Relaxed structures from a DFT study of the reaction Cl* + H* → HCl(g) (recombinative desorption) at neighbouring atoms of two dimers in one row (Ge-Cl and Ge-H) on otherwise H-covered Ge(001)-2×1, with one Sb atom as the first atom's partner in its dimer

They can include metastable forms and reference structures, such as a clean host or a free molecule. Learned potentials proposed many of the starting structures, and made any amorphous part.

A slab (ClGe111H46Sb), relaxed in r2SCAN+rVV10 with the first 64 atoms held:
159
Lattice="16.001 0 0 0 16.001 0 0 0 25" pbc="T T F"
H 2 0.829 6
H 6 0.829 6
H 10.001 0.829 6
H 14.001 0.829 6
H 2 3.171 6
H 6 3.171 6
H 10.001 3.171 6
H 14.001 3.171 6
H 2 4.829 6
H 6 4.829 6
H 10.001 4.829 6
H 14.001 4.829 6
H 2 7.171 6
H 6 7.171 6
H 10.001 7.171 6
H 14.001 7.171 6
H 2 8.83 6
H 6 8.83 6
H 10.001 8.83 6
H 14.001 8.83 6
H 2 11.172 6
H 6 11.172 6
H 10.001 11.172 6
H 14.001 11.172 6
H 2 12.83 6
H 6 12.83 6
H 10.001 12.83 6
H 14.001 12.83 6
H 2 15.172 6
H 6 15.172 6
H 10.001 15.172 6
H 14.001 15.172 6
Ge 2 2 7
Ge 6 2 7
Ge 10.001 2 7
Ge 14.001 2 7
Ge 2 6 7
Ge 6 6 7
Ge 10.001 6 7
Ge 14.001 6 7
Ge 2 10.001 7
Ge 6 10.001 7
Ge 10.001 10.001 7
Ge 14.001 10.001 7
Ge 2 14.001 7
Ge 6 14.001 7
Ge 10.001 14.001 7
Ge 14.001 14.001 7
Ge 0 2 8.414
Ge 4 2 8.414
Ge 8.001 2 8.414
Ge 12.001 2 8.414
Ge 0 6 8.414
Ge 4 6 8.414
Ge 8.001 6 8.414
Ge 12.001 6 8.414
Ge 0 10.001 8.414
Ge 4 10.001 8.414
Ge 8.001 10.001 8.414
Ge 12.001 10.001 8.414
Ge 0 14.001 8.414
Ge 4 14.001 8.414
Ge 8.001 14.001 8.414
Ge 12.001 14.001 8.414
Ge 4.032 0 9.823
Ge 7.968 0 9.822
Ge 12.033 0 9.822
Ge 15.971 0 9.821
Ge 4.029 4 9.82
Ge 7.97 4.001 9.824
Ge 12.032 4.001 9.823
Ge 15.969 4.001 9.823
Ge 4.029 8 9.823
Ge 7.966 8 9.819
Ge 12.036 8 9.822
Ge 15.97 8.001 9.822
Ge 4.029 12.001 9.821
Ge 7.97 12 9.824
Ge 12.032 12 9.823
Ge 15.97 12.001 9.823
Ge 2.001 0 11.149
Ge 10 0 11.145
Ge 9.999 8.001 11.14
Ge 2 4.001 11.15
Ge 10.003 4 11.152
Ge 1.999 8.001 11.15
Ge 2 12.001 11.15
Ge 10.003 12 11.152
Ge 6.001 0 11.321
Ge 14.003 0 11.318
Ge 5.998 3.996 11.316
Ge 14 4.001 11.322
Ge 6 8.001 11.319
Ge 14.004 8.001 11.322
Ge 5.998 12.005 11.317
Ge 14.001 12.001 11.322
Ge 2 2 12.511
Ge 10.001 1.998 12.511
Ge 2.001 6.001 12.514
Ge 9.997 6.011 12.509
Ge 2.001 10 12.513
Ge 9.996 9.99 12.511
Ge 2 14.001 12.512
Ge 10.001 14.004 12.511
Ge 6.001 2 12.784
Ge 14.002 1.998 12.78
Ge 5.989 5.997 12.775
Ge 14.005 6.001 12.785
Ge 5.988 10.004 12.775
Ge 14.005 10 12.785
Ge 6.001 14.001 12.783
Ge 14.002 14.003 12.781
Ge 0.118 2 14.07
Ge 3.882 2 14.071
Ge 8.12 2 14.072
Ge 11.884 1.995 14.067
Ge 0.12 6.001 14.074
Ge 3.88 6.002 14.077
Ge 8.109 5.969 14.057
Ge 11.878 6.009 14.063
Ge 0.12 10.001 14.074
Ge 3.88 10 14.076
Ge 8.109 10.033 14.058
Ge 11.878 9.992 14.064
Ge 0.118 14.001 14.071
Ge 3.882 14 14.072
Ge 8.12 14.003 14.071
Ge 11.884 14.006 14.067
Ge 0.753 0.001 15.332
Ge 3.248 0 15.332
Ge 8.753 0 15.333
Ge 11.249 0 15.333
Ge 0.752 3.999 15.333
Ge 3.248 3.999 15.334
Ge 8.764 3.992 15.339
Ge 11.26 3.999 15.318
Ge 0.756 8.001 15.336
Ge 3.253 8.001 15.341
Ge 8.737 8.001 15.281
Ge 0.753 12.002 15.334
Ge 3.249 12.002 15.335
Ge 8.763 12.01 15.338
Ge 11.258 12.003 15.318
Sb 11.415 8 15.768
H 0.216 0 16.773
H 3.785 0.001 16.774
H 8.215 -0.001 16.774
H 11.787 0.001 16.774
H 0.214 3.998 16.774
H 3.785 3.999 16.775
H 8.221 4.004 16.776
H 11.796 4.008 16.76
H 0.214 8 16.775
H 3.789 8.002 16.78
H 0.216 12.002 16.775
H 3.786 12.003 16.776
H 8.22 11.999 16.775
H 11.794 11.995 16.76
Cl 7.76 8.001 17.251

A slab (Ge111H45Sb), relaxed in r2SCAN+rVV10 with the first 64 atoms held:
157
Lattice="16.001 0 0 0 16.001 0 0 0 25" pbc="T T F"
H 2 0.829 6
H 6 0.829 6
H 10.001 0.829 6
H 14.001 0.829 6
H 2 3.171 6
H 6 3.171 6
H 10.001 3.171 6
H 14.001 3.171 6
H 2 4.829 6
H 6 4.829 6
H 10.001 4.829 6
H 14.001 4.829 6
H 2 7.171 6
H 6 7.171 6
H 10.001 7.171 6
H 14.001 7.171 6
H 2 8.83 6
H 6 8.83 6
H 10.001 8.83 6
H 14.001 8.83 6
H 2 11.172 6
H 6 11.172 6
H 10.001 11.172 6
H 14.001 11.172 6
H 2 12.83 6
H 6 12.83 6
H 10.001 12.83 6
H 14.001 12.83 6
H 2 15.172 6
H 6 15.172 6
H 10.001 15.172 6
H 14.001 15.172 6
Ge 2 2 7
Ge 6 2 7
Ge 10.001 2 7
Ge 14.001 2 7
Ge 2 6 7
Ge 6 6 7
Ge 10.001 6 7
Ge 14.001 6 7
Ge 2 10.001 7
Ge 6 10.001 7
Ge 10.001 10.001 7
Ge 14.001 10.001 7
Ge 2 14.001 7
Ge 6 14.001 7
Ge 10.001 14.001 7
Ge 14.001 14.001 7
Ge 0 2 8.414
Ge 4 2 8.414
Ge 8.001 2 8.414
Ge 12.001 2 8.414
Ge 0 6 8.414
Ge 4 6 8.414
Ge 8.001 6 8.414
Ge 12.001 6 8.414
Ge 0 10.001 8.414
Ge 4 10.001 8.414
Ge 8.001 10.001 8.414
Ge 12.001 10.001 8.414
Ge 0 14.001 8.414
Ge 4 14.001 8.414
Ge 8.001 14.001 8.414
Ge 12.001 14.001 8.414
Ge 4.038 0 9.826
Ge 7.97 0 9.824
Ge 12.031 0 9.825
Ge 15.972 0 9.821
Ge 4.026 3.999 9.816
Ge 7.965 4 9.818
Ge 12.038 4.001 9.82
Ge 15.972 4 9.82
Ge 4.033 8.003 9.822
Ge 7.969 8.003 9.82
Ge 12.046 8.003 9.82
Ge 15.974 8.002 9.821
Ge 4.027 12.003 9.82
Ge 7.958 11.999 9.826
Ge 12.019 11.992 9.837
Ge 15.964 12.001 9.823
Ge 2.003 -0.001 11.146
Ge 2 3.999 11.149
Ge 10 3.974 11.137
Ge 10.008 8.004 11.139
Ge 1.996 12.006 11.146
Ge 2.003 8.004 11.15
Ge 9.977 11.997 11.174
Ge 9.999 15.98 11.153
Ge 5.994 3.989 11.308
Ge 14.006 3.995 11.319
Ge 6.005 8.016 11.319
Ge 14.011 8.009 11.323
Ge 5.988 12.023 11.321
Ge 13.998 12.008 11.325
Ge 6.007 15.992 11.329
Ge 14.004 15.996 11.317
Ge 2.003 1.998 12.511
Ge 10.003 1.985 12.51
Ge 2.005 6.001 12.509
Ge 10.024 5.997 12.478
Ge 2.003 10.007 12.51
Ge 2.004 14.003 12.514
Ge 9.985 13.993 12.54
Ge 10.02 9.968 12.559
Ge 5.977 5.999 12.75
Ge 6.004 2 12.781
Ge 14.005 1.994 12.779
Ge 14.025 6.002 12.772
Ge 6 10.02 12.778
Ge 14.014 10.008 12.79
Ge 6.041 14.005 12.813
Ge 13.989 14.005 12.791
Ge 8.1 5.963 14.025
Ge 11.901 5.993 14.043
Ge 0.121 1.998 14.07
Ge 3.886 1.997 14.07
Ge 8.123 1.996 14.071
Ge 11.888 1.978 14.064
Ge 0.13 6.002 14.075
Ge 3.882 6 14.073
Ge 0.128 10.009 14.076
Ge 3.884 10.013 14.068
Ge 11.909 10.073 14.1
Ge 8.072 10.275 14.142
Ge 8.144 13.906 14.14
Ge 0.117 14.003 14.067
Ge 3.896 14.003 14.062
Ge 11.876 13.981 14.083
Ge 8.855 8.112 14.895
Ge 0.756 3.997 15.332
Ge 3.252 3.996 15.331
Ge 8.792 3.998 15.326
Ge 11.285 3.994 15.309
Ge 0.763 8.006 15.331
Ge 3.259 8.009 15.327
Ge 0.758 12.01 15.335
Ge 3.254 12.012 15.333
Ge 0.757 15.999 15.331
Ge 3.252 15.997 15.33
Ge 8.739 15.981 15.318
Ge 11.238 15.99 15.328
Ge 11.17 12.031 15.387
Sb 11.407 8.008 15.712
Ge 8.626 12.072 15.805
H 11.923 12.013 16.736
H 0.22 0.002 16.773
H 3.788 0.002 16.772
H 8.231 0.031 16.771
H 11.782 0.012 16.768
H 0.222 4.001 16.774
H 3.788 4.003 16.773
H 8.235 4.05 16.758
H 11.808 4.021 16.755
H 0.231 8 16.775
H 3.795 8.005 16.768
H 0.221 12.004 16.776
H 3.792 12.004 16.773

A slab (Ge111H47Sb), relaxed in r2SCAN+rVV10 with the first 64 atoms held:
159
Lattice="16.001 0 0 0 16.001 0 0 0 25" pbc="T T F"
H 2 0.829 6
H 6 0.829 6
H 10.001 0.829 6
H 14.001 0.829 6
H 2 3.171 6
H 6 3.171 6
H 10.001 3.171 6
H 14.001 3.171 6
H 2 4.829 6
H 6 4.829 6
H 10.001 4.829 6
H 14.001 4.829 6
H 2 7.171 6
H 6 7.171 6
H 10.001 7.171 6
H 14.001 7.171 6
H 2 8.83 6
H 6 8.83 6
H 10.001 8.83 6
H 14.001 8.83 6
H 2 11.172 6
H 6 11.172 6
H 10.001 11.172 6
H 14.001 11.172 6
H 2 12.83 6
H 6 12.83 6
H 10.001 12.83 6
H 14.001 12.83 6
H 2 15.172 6
H 6 15.172 6
H 10.001 15.172 6
H 14.001 15.172 6
Ge 2 2 7
Ge 6 2 7
Ge 10.001 2 7
Ge 14.001 2 7
Ge 2 6 7
Ge 6 6 7
Ge 10.001 6 7
Ge 14.001 6 7
Ge 2 10.001 7
Ge 6 10.001 7
Ge 10.001 10.001 7
Ge 14.001 10.001 7
Ge 2 14.001 7
Ge 6 14.001 7
Ge 10.001 14.001 7
Ge 14.001 14.001 7
Ge 0 2 8.414
Ge 4 2 8.414
Ge 8.001 2 8.414
Ge 12.001 2 8.414
Ge 0 6 8.414
Ge 4 6 8.414
Ge 8.001 6 8.414
Ge 12.001 6 8.414
Ge 0 10.001 8.414
Ge 4 10.001 8.414
Ge 8.001 10.001 8.414
Ge 12.001 10.001 8.414
Ge 0 14.001 8.414
Ge 4 14.001 8.414
Ge 8.001 14.001 8.414
Ge 12.001 14.001 8.414
Ge 4.033 0 9.822
Ge 7.968 0 9.821
Ge 12.033 0 9.821
Ge 15.971 0 9.821
Ge 4.031 4 9.822
Ge 7.97 4.001 9.824
Ge 12.031 4.001 9.824
Ge 15.969 4.001 9.823
Ge 4.031 8 9.822
Ge 7.967 8.001 9.819
Ge 12.034 8 9.822
Ge 15.97 8.001 9.822
Ge 4.031 12.001 9.822
Ge 7.97 12.001 9.824
Ge 12.031 12 9.824
Ge 15.969 12.001 9.823
Ge 2.001 0 11.148
Ge 10 -0.001 11.145
Ge 2 4 11.149
Ge 2 8.001 11.149
Ge 9.999 8.001 11.142
Ge 2 12.001 11.15
Ge 10.001 4.002 11.154
Ge 10.001 12 11.154
Ge 6.001 0 11.32
Ge 14.003 0 11.317
Ge 6.001 3.999 11.32
Ge 14 4.001 11.321
Ge 6 8.001 11.32
Ge 14.003 8 11.32
Ge 6.001 12.002 11.32
Ge 14 12 11.321
Ge 2.001 2 12.512
Ge 10.001 1.997 12.51
Ge 2 6 12.512
Ge 9.992 6.011 12.511
Ge 2 10.001 12.513
Ge 9.992 9.991 12.512
Ge 2.002 14.001 12.512
Ge 10.001 14.003 12.511
Ge 6.002 2 12.783
Ge 14.002 1.998 12.78
Ge 6 6.001 12.782
Ge 14.003 6.002 12.784
Ge 6 10.001 12.781
Ge 14.003 9.999 12.784
Ge 6.003 14.002 12.783
Ge 14.002 14.002 12.78
Ge 0.119 2 14.071
Ge 3.883 2 14.071
Ge 8.121 2 14.072
Ge 11.884 1.993 14.067
Ge 0.119 6 14.074
Ge 3.882 6.001 14.072
Ge 8.12 5.999 14.073
Ge 11.874 6.01 14.059
Ge 0.119 10.001 14.074
Ge 3.882 10.001 14.073
Ge 8.118 10.006 14.073
Ge 11.875 9.991 14.06
Ge 0.119 14.002 14.07
Ge 3.884 14.001 14.072
Ge 8.121 14.002 14.073
Ge 11.884 14.008 14.068
Ge 0.753 0 15.332
Ge 3.248 0 15.332
Ge 8.755 0 15.333
Ge 11.25 0 15.334
Ge 0.753 3.999 15.333
Ge 3.248 4 15.332
Ge 8.764 3.999 15.33
Ge 11.26 3.999 15.315
Ge 0.753 8.001 15.335
Ge 3.248 8.001 15.334
Ge 8.722 8.003 15.347
Ge 0.753 12.002 15.333
Ge 3.248 12.002 15.333
Ge 8.763 12.004 15.333
Ge 11.259 12.002 15.316
Sb 11.401 8 15.759
H 0.217 0 16.774
H 3.784 0.001 16.774
H 8.219 -0.001 16.775
H 11.788 0 16.775
H 0.218 3.998 16.775
H 3.784 4.001 16.774
H 8.23 4 16.772
H 11.795 4.009 16.757
H 0.216 8 16.777
H 3.785 8.001 16.776
H 8.087 8.003 16.751
H 0.216 12.002 16.775
H 3.784 12.002 16.775
H 8.228 12.001 16.774
H 11.796 11.994 16.757

A slab (Ge111H45Sb), relaxed in r2SCAN+rVV10 with the first 64 atoms held:
157
Lattice="16.001 0 0 0 16.001 0 0 0 25" pbc="T T F"
H 2 0.829 6
H 6 0.829 6
H 10.001 0.829 6
H 14.001 0.829 6
H 2 3.171 6
H 6 3.171 6
H 10.001 3.171 6
H 14.001 3.171 6
H 2 4.829 6
H 6 4.829 6
H 10.001 4.829 6
H 14.001 4.829 6
H 2 7.171 6
H 6 7.171 6
H 10.001 7.171 6
H 14.001 7.171 6
H 2 8.83 6
H 6 8.83 6
H 10.001 8.83 6
H 14.001 8.83 6
H 2 11.172 6
H 6 11.172 6
H 10.001 11.172 6
H 14.001 11.172 6
H 2 12.83 6
H 6 12.83 6
H 10.001 12.83 6
H 14.001 12.83 6
H 2 15.172 6
H 6 15.172 6
H 10.001 15.172 6
H 14.001 15.172 6
Ge 2 2 7
Ge 6 2 7
Ge 10.001 2 7
Ge 14.001 2 7
Ge 2 6 7
Ge 6 6 7
Ge 10.001 6 7
Ge 14.001 6 7
Ge 2 10.001 7
Ge 6 10.001 7
Ge 10.001 10.001 7
Ge 14.001 10.001 7
Ge 2 14.001 7
Ge 6 14.001 7
Ge 10.001 14.001 7
Ge 14.001 14.001 7
Ge 0 2 8.414
Ge 4 2 8.414
Ge 8.001 2 8.414
Ge 12.001 2 8.414
Ge 0 6 8.414
Ge 4 6 8.414
Ge 8.001 6 8.414
Ge 12.001 6 8.414
Ge 0 10.001 8.414
Ge 4 10.001 8.414
Ge 8.001 10.001 8.414
Ge 12.001 10.001 8.414
Ge 0 14.001 8.414
Ge 4 14.001 8.414
Ge 8.001 14.001 8.414
Ge 12.001 14.001 8.414
Ge 4.032 0 9.821
Ge 7.969 0 9.821
Ge 12.035 -0.001 9.821
Ge 15.972 0.001 9.82
Ge 4.031 4 9.821
Ge 7.97 4.001 9.823
Ge 12.033 4.001 9.823
Ge 15.97 4 9.821
Ge 4.031 8 9.822
Ge 7.967 8.002 9.822
Ge 12.033 8.002 9.826
Ge 15.97 8 9.821
Ge 4.031 12.001 9.821
Ge 7.971 11.999 9.826
Ge 12.03 11.998 9.827
Ge 15.969 12.001 9.822
Ge 2.001 0 11.147
Ge 10 0 11.145
Ge 2 4 11.148
Ge 2 8 11.148
Ge 2 12.001 11.148
Ge 10.002 4.002 11.152
Ge 9.995 8.004 11.153
Ge 9.998 11.994 11.164
Ge 6 0.002 11.317
Ge 14.006 0.001 11.315
Ge 5.999 3.997 11.316
Ge 14.002 3.999 11.319
Ge 5.999 8 11.32
Ge 14.006 7.999 11.321
Ge 5.999 12.003 11.319
Ge 14.003 12.001 11.322
Ge 2.001 2 12.511
Ge 10.002 1.998 12.507
Ge 2 6 12.511
Ge 9.998 6.013 12.516
Ge 2.002 10.001 12.51
Ge 10.014 9.99 12.543
Ge 2.002 14.001 12.51
Ge 10.008 13.998 12.514
Ge 6.003 2 12.78
Ge 14.003 1.998 12.78
Ge 5.998 5.998 12.777
Ge 14.005 5.999 12.782
Ge 5.996 10.001 12.78
Ge 14.012 9.999 12.783
Ge 6.001 14.003 12.779
Ge 14.005 14.006 12.778
Ge 0.119 2 14.07
Ge 3.884 2 14.069
Ge 8.122 1.999 14.065
Ge 11.884 1.994 14.065
Ge 0.12 6 14.073
Ge 3.883 5.999 14.069
Ge 8.111 5.999 14.074
Ge 11.883 6.009 14.062
Ge 0.124 10.001 14.073
Ge 3.882 10.001 14.07
Ge 8.098 10.008 14.094
Ge 11.906 9.99 14.084
Ge 0.12 14.002 14.069
Ge 3.884 14.002 14.068
Ge 8.113 13.998 14.072
Ge 11.894 14.009 14.07
Ge 0.755 0 15.331
Ge 3.25 0 15.33
Ge 8.753 0 15.324
Ge 11.248 0.001 15.33
Ge 0.754 3.999 15.332
Ge 3.249 3.999 15.331
Ge 8.761 3.997 15.322
Ge 11.257 3.998 15.314
Ge 0.756 8 15.333
Ge 3.252 8 15.331
Ge 0.756 12.003 15.331
Ge 3.251 12.002 15.33
Ge 11.269 12.006 15.318
Ge 8.709 7.998 15.373
Ge 8.751 12.008 15.36
Sb 11.421 7.993 15.765
H 0.219 -0.001 16.773
H 3.786 0.001 16.772
H 8.216 0.005 16.766
H 11.784 0.005 16.772
H 0.219 3.998 16.774
H 3.786 4.001 16.772
H 8.226 3.993 16.764
H 11.791 4.004 16.757
H 0.22 8 16.775
H 3.789 8 16.772
H 0.22 12.002 16.773
H 3.788 12.003 16.771
H 11.818 12.01 16.756
